Relaxed crystal structures

Ba2ZnO2Te (P4/mbm), relaxed in r2SCAN:
{"group": "P4/mbm", "cell": {"a": 6.085, "c": 7.492}, "sites": [["Ba", "4e", 0, 0, 0.2336], ["Zn", "2d", 0, 0.5, 0], ["Te", "2c", 0, 0.5, 0.5], ["O", "4g", 0.2137, 0.7137, 0]]}

MgZnO2 (I-42d), relaxed in r2SCAN:
{"group": "I-42d", "cell": {"a": 4.541, "c": 9.159}, "sites": [["Mg", "4a", 0, 0, 0], ["Zn", "4b", 0, 0, 0.5], ["O", "8d", 0.2462, 0.25, 0.125]]}

Cu3Zn2TaO6 (C2/m), relaxed in HSEsol:
{"group": "C2/m", "cell": {"a": 5.331, "b": 9.218, "c": 6.004, "beta": 107.27}, "sites": [["Ta", "2a", 0, 0, 0], ["Zn", "4g", 0, 0.3334, 0], ["Cu", "2d", 0, 0.5, 0.5], ["Cu", "4h", 0, 0.1642, 0.5], ["O", "4i", 0.3769, 0, 0.1828], ["O", "8j", 0.9034, 0.1584, 0.1828]]}
